Relaxed structures: F-43m BN(111)A on Cmcm Ca3VN3(010)

8 cells of BN(111)A on 1 of Ca3VN3(010), with [10-1] along [001]; the film is strained by −1.2% and −3.9% in the plane and +0.3% along its normal. The learned potential PET-MAD placed the film on the substrate, for up to three pairs of terminations. DFT then relaxed up to 6 Å on each side of the interface, with the rest of the substrate held and the rest of the film rigid, and the same atoms of each slab alone.

The interface (72 B, 30 Ca, 102 N and 10 V atoms), relaxed in r2SCAN+rVV10:
214
Lattice="5.0464 0 0 0 8.4955 0 0 0 57.6" pbc="T T F"
Ca 1.262 4.247 7.008
Ca 3.784 1.919 7.293
Ca 3.787 6.57 7.292
N 1.256 1.682 7.379
N 3.778 4.245 7.36
N 1.251 6.802 7.378
V 1.265 8.492 8.026
V 3.788 4.245 9.149
N 1.261 8.493 9.834
Ca 1.263 2.417 9.924
N 3.784 2.587 9.857
N 3.783 5.906 9.853
Ca 1.26 6.073 9.923
Ca 3.786 8.493 10.017
Ca 1.262 0 12.227
Ca 3.785 2.432 12.3
Ca 3.785 6.063 12.3
N 3.785 0 12.419
N 1.262 2.604 12.392
N 1.262 5.891 12.392
V 1.262 4.248 13.143
V 3.785 0 14.232
N 3.785 1.643 14.983
N 1.262 4.248 14.956
N 3.785 6.852 14.983
Ca 1.262 1.815 15.074
Ca 3.785 4.248 15.148
Ca 1.262 6.68 15.074
Ca 1.262 4.248 17.385
Ca 3.785 1.815 17.459
Ca 3.785 6.68 17.459
N 1.262 1.643 17.551
N 3.785 4.248 17.578
N 1.262 6.852 17.551
V 1.262 0 18.302
V 3.785 4.248 19.391
N 1.262 0 20.115
N 3.785 2.604 20.142
N 3.785 5.891 20.142
Ca 1.262 2.432 20.233
Ca 1.262 6.063 20.233
Ca 3.785 0 20.307
Ca 1.262 0 22.544
Ca 3.785 2.432 22.618
Ca 3.785 6.063 22.618
N 3.785 0 22.736
N 1.262 2.604 22.709
N 1.262 5.891 22.709
V 1.262 4.248 23.46
V 3.785 0 24.549
N 3.785 1.643 25.301
N 1.262 4.248 25.273
N 3.785 6.852 25.301
Ca 1.262 1.815 25.392
Ca 1.262 6.68 25.392
Ca 3.785 4.248 25.466
Ca 1.262 4.374 27.686
Ca 3.785 6.715 27.748
Ca 3.785 1.738 27.75
N 3.785 4.322 27.849
N 1.262 1.422 27.872
N 1.262 6.764 27.882
V 1.262 8.341 28.74
V 3.785 4.133 29.663
N 3.785 2.466 30.098
Ca 1.262 2.354 30.152
N 1.262 0.003 30.573
N 3.784 5.361 30.991
Ca 1.261 5.684 31.043
Ca 3.784 0.399 31.076
N 1.261 3.528 32.228
B 3.784 5.136 32.524
B 0.044 2.908 32.673
B 2.479 2.908 32.673
B 1.261 0.814 32.794
N 3.784 3.634 33.04
B 2.556 7.133 32.991
B 5.013 7.133 32.991
N 0.057 1.543 33.111
N 2.465 1.543 33.111
N 2.542 5.755 33.148
N 5.027 5.755 33.148
N 3.784 7.854 33.136
N 1.261 7.87 33.22
B 2.554 1.482 34.648
B 5.014 1.482 34.648
B 3.784 3.596 34.638
B 0.016 5.729 34.667
B 2.507 5.729 34.667
B 3.784 7.869 34.729
B 1.261 7.864 34.792
B 1.261 3.602 34.934
N 2.526 0.076 35.25
N 5.042 0.076 35.25
N 1.261 2.189 35.225
N 3.784 2.193 35.206
N 0.003 4.299 35.2
N 2.519 4.299 35.2
N 1.261 6.43 35.256
N 3.784 6.427 35.26
B 0 0.057 36.804
B 2.523 0.057 36.804
B 1.261 2.181 36.804
B 3.785 2.181 36.804
B 0 4.305 36.804
B 2.523 4.305 36.804
B 1.261 6.429 36.804
B 3.785 6.429 36.804
N 1.261 0.761 37.331
N 3.784 0.761 37.331
N 2.522 2.885 37.331
N 5.046 2.885 37.331
N 1.261 5.008 37.331
N 3.784 5.008 37.331
N 2.522 7.132 37.331
N 5.046 7.132 37.331
B 1.261 0.765 38.896
B 3.785 0.765 38.896
B 0 2.889 38.896
B 2.523 2.889 38.896
B 1.261 5.013 38.896
B 3.785 5.013 38.896
B 0 7.137 38.896
B 2.523 7.137 38.896
N 2.522 1.469 39.423
N 5.046 1.469 39.423
N 1.261 3.592 39.423
N 3.784 3.592 39.423
N 2.522 5.716 39.423
N 5.046 5.716 39.423
N 1.261 7.84 39.423
N 3.784 7.84 39.423
B 0 1.473 40.987
B 2.523 1.473 40.987
B 1.261 3.597 40.987
B 3.785 3.597 40.987
B 0 5.721 40.987
B 2.523 5.721 40.987
B 1.261 7.845 40.987
B 3.785 7.845 40.987
N 2.522 0.053 41.514
N 5.046 0.053 41.514
N 1.261 2.176 41.514
N 3.784 2.176 41.514
N 2.522 4.3 41.514
N 5.046 4.3 41.514
N 1.261 6.424 41.514
N 3.784 6.424 41.514
B 0 0.057 43.079
B 2.523 0.057 43.079
B 1.261 2.181 43.079
B 3.785 2.181 43.079
B 0 4.305 43.079
B 2.523 4.305 43.079
B 1.261 6.429 43.079
B 3.785 6.429 43.079
N 1.261 0.761 43.606
N 3.784 0.761 43.606
N 2.522 2.885 43.606
N 5.046 2.885 43.606
N 1.261 5.008 43.606
N 3.784 5.008 43.606
N 2.522 7.132 43.606
N 5.046 7.132 43.606
B 1.261 0.765 45.17
B 3.785 0.765 45.17
B 0 2.889 45.17
B 2.523 2.889 45.17
B 1.261 5.013 45.17
B 3.785 5.013 45.17
B 0 7.137 45.17
B 2.523 7.137 45.17
N 2.522 1.469 45.697
N 5.046 1.469 45.697
N 1.261 3.592 45.697
N 3.784 3.592 45.697
N 2.522 5.716 45.697
N 5.046 5.716 45.697
N 1.261 7.84 45.697
N 3.784 7.84 45.697
B 0.001 1.459 47.297
B 2.522 1.488 47.252
B 1.291 3.565 47.253
B 3.753 3.563 47.252
B 2.524 5.707 47.297
B 5.045 5.736 47.252
B 1.23 7.811 47.252
B 3.814 7.813 47.253
N 2.52 0.031 47.673
N 5.043 4.278 47.673
N 5.045 0.038 47.815
N 1.259 2.156 47.815
N 3.785 2.154 47.814
N 2.522 4.286 47.815
N 1.261 6.401 47.814
N 3.782 6.404 47.815
B 2.525 0.018 49.084
B 0.002 4.265 49.084
B 1.31 2.171 49.542
B 3.734 2.172 49.542
B 2.523 4.224 49.546
B 1.211 6.42 49.542
B 3.833 6.419 49.542
B 0 8.472 49.546
N 1.33 0.692 49.939
N 3.714 0.691 49.941
N 2.52 2.85 49.942
N 5.045 2.916 49.94
N 1.191 4.939 49.941
N 3.853 4.939 49.939
N 5.043 7.097 49.942
N 2.521 7.163 49.94
B 2.521 0.024 50.655
B 5.044 4.271 50.655

The strained slab of F-43m BN(111)A alone (72 B and 72 N atoms), relaxed in r2SCAN+rVV10:
144
Lattice="5.0464 0 0 0 8.4955 0 0 0 32" pbc="T T F"
B 1.263 0.91 7.142
B 0.053 2.957 7.136
B 2.473 2.958 7.135
B 3.787 5.157 7.14
B 2.575 7.205 7.136
B 4.995 7.206 7.135
N 0.03 1.566 7.32
N 2.495 1.567 7.32
N 1.263 3.669 7.316
N 3.786 3.68 7.322
N 2.554 5.814 7.32
N 5.018 5.816 7.321
N 1.262 7.928 7.323
N 3.785 7.916 7.316
B 2.538 1.54 8.901
B 5.035 1.54 8.901
B 1.263 3.687 8.903
B 0.014 5.788 8.902
B 2.512 5.788 8.901
B 3.786 7.935 8.903
B 3.786 3.672 8.986
B 1.264 7.92 8.987
N 0.001 0.127 9.448
N 2.525 0.127 9.449
N 3.786 2.247 9.446
N 0.001 4.374 9.449
N 2.524 4.375 9.448
N 1.263 6.495 9.446
N 1.263 2.251 9.465
N 3.786 6.499 9.465
B 0.002 0.118 11.019
B 2.525 0.118 11.019
B 1.263 2.242 11.019
B 3.787 2.242 11.019
B 0.002 4.366 11.019
B 2.525 4.366 11.019
B 1.263 6.49 11.019
B 3.787 6.49 11.019
N 1.263 0.822 11.546
N 3.786 0.822 11.546
N 0.001 2.946 11.546
N 2.524 2.946 11.546
N 1.263 5.07 11.546
N 3.786 5.07 11.546
N 0.001 7.194 11.546
N 2.524 7.194 11.546
B 1.263 0.827 13.11
B 3.787 0.827 13.11
B 0.002 2.95 13.11
B 2.525 2.95 13.11
B 1.263 5.074 13.11
B 3.787 5.074 13.11
B 0.002 7.198 13.11
B 2.525 7.198 13.11
N 0.001 1.53 13.637
N 2.524 1.53 13.637
N 1.263 3.654 13.637
N 3.786 3.654 13.637
N 0.001 5.778 13.637
N 2.524 5.778 13.637
N 1.263 7.902 13.637
N 3.786 7.902 13.637
B 0.002 1.534 15.202
B 2.525 1.534 15.202
B 1.263 3.658 15.202
B 3.787 3.658 15.202
B 0.002 5.782 15.202
B 2.525 5.782 15.202
B 1.263 7.906 15.202
B 3.787 7.906 15.202
N 0.001 0.114 15.729
N 2.524 0.114 15.729
N 1.263 2.238 15.729
N 3.786 2.238 15.729
N 0.001 4.362 15.729
N 2.524 4.362 15.729
N 1.263 6.486 15.729
N 3.786 6.486 15.729
B 0.002 0.118 17.293
B 2.525 0.118 17.293
B 1.263 2.242 17.293
B 3.787 2.242 17.293
B 0.002 4.366 17.293
B 2.525 4.366 17.293
B 1.263 6.49 17.293
B 3.787 6.49 17.293
N 1.263 0.822 17.82
N 3.786 0.822 17.82
N 0.001 2.946 17.82
N 2.524 2.946 17.82
N 1.263 5.07 17.82
N 3.786 5.07 17.82
N 0.001 7.194 17.82
N 2.524 7.194 17.82
B 1.263 0.827 19.385
B 3.787 0.827 19.385
B 0.002 2.95 19.385
B 2.525 2.95 19.385
B 1.263 5.074 19.385
B 3.787 5.074 19.385
B 0.002 7.198 19.385
B 2.525 7.198 19.385
N 0.001 1.53 19.912
N 2.524 1.53 19.912
N 1.263 3.654 19.912
N 3.786 3.654 19.912
N 0.001 5.778 19.912
N 2.524 5.778 19.912
N 1.263 7.902 19.912
N 3.786 7.902 19.912
B 0.003 1.52 21.511
B 2.524 1.55 21.466
B 1.293 3.627 21.467
B 3.755 3.624 21.466
B 0.001 5.797 21.466
B 2.526 5.768 21.511
B 1.232 7.872 21.466
B 3.816 7.875 21.467
N 2.522 0.092 21.887
N 5.045 4.34 21.887
N 0.001 0.1 22.029
N 1.261 2.218 22.029
N 3.787 2.215 22.028
N 2.524 4.348 22.029
N 1.263 6.463 22.028
N 3.784 6.466 22.029
B 2.527 0.079 23.298
B 0.004 4.327 23.298
B 0.002 0.038 23.76
B 1.312 2.233 23.757
B 3.736 2.234 23.757
B 2.525 4.286 23.76
B 1.212 6.481 23.757
B 3.835 6.481 23.757
N 1.331 0.753 24.153
N 3.716 0.752 24.155
N 2.522 2.911 24.157
N 0 2.977 24.154
N 1.193 5 24.155
N 3.855 5.001 24.153
N 2.523 7.225 24.154
N 5.045 7.159 24.157
B 2.522 0.085 24.869
B 5.046 4.333 24.869

The strained slab of F-43m BN(111)A alone (72 B and 72 N atoms), relaxed in r2SCAN+rVV10:
144
Lattice="5.0464 0 0 0 8.4955 0 0 0 32" pbc="T T F"
N 1.726 3.415 6.825
N 4.252 7.664 6.825
B 1.728 2.161 7.794
B 0.618 4.045 7.791
B 2.835 4.043 7.79
B 4.252 6.409 7.793
B 0.313 8.293 7.792
B 3.144 8.291 7.792
N 1.729 0.583 7.957
N 4.248 4.832 7.952
B 4.251 2.014 8.315
B 1.727 6.261 8.315
N 4.251 0.61 8.537
N 0.444 2.698 8.536
N 3.012 2.697 8.536
N 1.727 4.858 8.535
N 0.489 6.947 8.536
N 2.968 6.944 8.536
B 1.729 0.578 10.05
B 4.253 0.573 10.072
B 0.474 2.709 10.071
B 2.984 2.708 10.071
B 1.73 4.82 10.07
B 4.253 4.825 10.052
B 0.459 6.955 10.072
B 2.997 6.955 10.072
N 0.477 1.277 10.577
N 2.981 1.276 10.577
N 1.73 3.406 10.598
N 4.252 3.415 10.581
N 0.459 5.522 10.577
N 3.002 5.523 10.577
N 1.728 7.662 10.579
N 4.251 7.654 10.598
B 0.467 1.272 12.153
B 2.991 1.272 12.153
B 1.729 3.396 12.153
B 4.252 3.396 12.153
B 0.467 5.52 12.153
B 2.991 5.52 12.153
B 1.729 7.644 12.153
B 4.252 7.644 12.153
N 1.728 1.976 12.68
N 4.252 1.976 12.68
N 0.467 4.099 12.68
N 2.99 4.099 12.68
N 1.728 6.223 12.68
N 4.252 6.223 12.68
N 0.467 8.347 12.68
N 2.99 8.347 12.68
B 1.729 1.98 14.245
B 4.252 1.98 14.245
B 0.467 4.104 14.245
B 2.991 4.104 14.245
B 1.729 6.228 14.245
B 4.252 6.228 14.245
B 0.467 8.352 14.245
B 2.991 8.352 14.245
N 1.728 0.56 14.772
N 4.252 0.56 14.772
N 0.467 2.684 14.772
N 2.99 2.684 14.772
N 1.728 4.807 14.772
N 4.252 4.807 14.772
N 0.467 6.931 14.772
N 2.99 6.931 14.772
B 1.729 0.564 16.336
B 4.252 0.564 16.336
B 0.467 2.688 16.336
B 2.991 2.688 16.336
B 1.729 4.812 16.336
B 4.252 4.812 16.336
B 0.467 6.936 16.336
B 2.991 6.936 16.336
N 0.467 1.268 16.863
N 2.99 1.268 16.863
N 1.728 3.392 16.863
N 4.252 3.392 16.863
N 0.467 5.515 16.863
N 2.99 5.515 16.863
N 1.728 7.639 16.863
N 4.252 7.639 16.863
B 0.467 1.272 18.428
B 2.991 1.272 18.428
B 1.729 3.396 18.428
B 4.252 3.396 18.428
B 0.467 5.52 18.428
B 2.991 5.52 18.428
B 1.729 7.644 18.428
B 4.252 7.644 18.428
N 1.728 1.976 18.955
N 4.252 1.976 18.955
N 0.467 4.099 18.955
N 2.99 4.099 18.955
N 1.728 6.223 18.955
N 4.252 6.223 18.955
N 0.467 8.347 18.955
N 2.99 8.347 18.955
B 1.729 1.98 20.519
B 4.252 1.98 20.519
B 0.467 4.104 20.519
B 2.991 4.104 20.519
B 1.729 6.228 20.519
B 4.252 6.228 20.519
B 0.467 8.352 20.519
B 2.991 8.352 20.519
N 1.728 0.56 21.046
N 4.252 0.56 21.046
N 0.467 2.684 21.046
N 2.99 2.684 21.046
N 1.728 4.807 21.046
N 4.252 4.807 21.046
N 0.467 6.931 21.046
N 2.99 6.931 21.046
B 1.729 0.538 22.61
B 4.252 0.548 22.596
B 0.456 2.681 22.609
B 3.002 2.68 22.609
B 1.729 4.795 22.596
B 4.252 4.785 22.61
B 0.479 6.928 22.609
B 2.979 6.928 22.609
N 0.485 1.262 23.137
N 2.971 1.26 23.137
N 1.728 3.352 23.134
N 4.251 3.374 23.095
N 0.448 5.508 23.137
N 3.009 5.509 23.137
N 1.728 7.621 23.095
N 4.251 7.6 23.134
B 0.229 1.113 24.666
B 3.226 1.11 24.665
B 1.727 3.611 24.68
B 0.703 5.358 24.665
B 2.752 5.361 24.666
B 4.25 7.858 24.68
B 4.25 3.366 24.765
B 1.727 7.614 24.765
N 4.248 1.956 25.191
N 0.456 4.053 25.184
N 2.999 4.054 25.186
N 1.725 6.204 25.191
N 0.475 8.302 25.186
N 2.979 8.301 25.184
